Relaxed structures: Al0.5Ga0.5Sb/AlSb on Al0.5Ga0.5Sb(001)

Each layer is strained to the substrate's lattice, and an alloy is one quasirandom cell.

A superlattice of the two layers (Al36Ga12Sb48), relaxed in r2SCAN:
96
Lattice="8.679 0 0 0 8.679 0 0 0 36.9983" pbc="T T T"
Ga 4.342 4.342 0.753
Ga 8.677 4.342 0.753
Ga 4.342 8.676 0.755
Al 8.677 8.676 0.76
Sb 2.18 0 2.291
Sb 2.17 4.338 2.279
Sb 6.508 4.343 2.284
Sb 6.498 8.672 2.298
Al 2.175 2.174 3.83
Al 6.503 2.173 3.834
Al 2.174 6.504 3.825
Ga 6.501 6.502 3.823
Sb 0 2.169 5.371
Sb 4.339 2.18 5.384
Sb 4.348 6.499 5.371
Sb 8.668 6.51 5.357
Ga 4.345 4.345 6.917
Al 8.675 4.345 6.908
Al 4.344 8.674 6.916
Al 8.674 8.673 6.913
Sb 2.178 4.348 8.442
Sb 6.509 0 8.465
Sb 6.501 4.34 8.453
Sb 2.169 8.668 8.453
Al 2.172 2.173 9.984
Ga 6.502 2.175 9.988
Ga 2.175 6.502 9.985
Ga 6.504 6.504 9.986
Sb 4.347 2.17 11.526
Sb 8.668 2.18 11.514
Sb -0.001 6.5 11.504
Sb 4.34 6.509 11.516
Ga 4.344 4.344 13.046
Ga 8.674 4.345 13.042
Ga 4.345 8.675 13.046
Al 8.675 8.676 13.043
Sb 2.177 0 14.573
Sb 2.17 4.34 14.566
Sb 6.509 4.348 14.578
Sb 6.502 8.669 14.586
Al 2.173 2.172 16.112
Al 6.506 2.171 16.118
Al 2.172 6.508 16.111
Ga 6.506 6.506 16.116
Sb 0.001 2.17 17.657
Sb 4.339 2.173 17.663
Sb 4.345 6.507 17.656
Sb 8.673 6.509 17.651
Al 4.342 4.342 19.206
Al 8.677 4.341 19.202
Al 4.342 8.678 19.202
Al 8.677 8.677 19.201
Sb 2.169 4.343 20.749
Sb 2.17 8.677 20.747
Sb 6.51 0 20.751
Sb 6.511 4.34 20.753
Al 2.17 2.17 22.295
Al 6.51 2.17 22.297
Al 2.17 6.51 22.298
Al 6.51 6.51 22.298
Sb 0.001 2.17 23.844
Sb 4.339 2.17 23.843
Sb 0 6.51 23.845
Sb 4.34 6.51 23.845
Al 0.001 0.001 25.392
Al 4.34 0.001 25.391
Al 0.001 4.34 25.391
Al 4.34 4.34 25.391
Sb 2.17 0 26.939
Sb 6.51 0.001 26.938
Sb 2.17 4.34 26.939
Sb 6.51 4.34 26.938
Al 2.17 2.17 28.486
Al 6.51 2.17 28.486
Al 2.17 6.51 28.486
Al 6.51 6.51 28.486
Sb 0.001 2.17 30.034
Sb 4.34 2.17 30.033
Sb 0.001 6.51 30.034
Sb 4.34 6.51 30.033
Al 0 0.001 31.581
Al 4.34 0.001 31.581
Al 0 4.34 31.581
Al 4.34 4.34 31.579
Sb 2.17 0.001 33.131
Sb 6.51 0 33.129
Sb 2.172 4.339 33.128
Sb 6.508 4.339 33.126
Al 2.171 2.172 34.679
Al 6.509 2.172 34.676
Al 2.171 6.507 34.675
Al 6.509 6.507 34.674
Sb 4.342 2.17 36.224
Sb 8.676 2.174 36.221
Sb 0 6.504 36.216
Sb 4.34 6.509 36.22
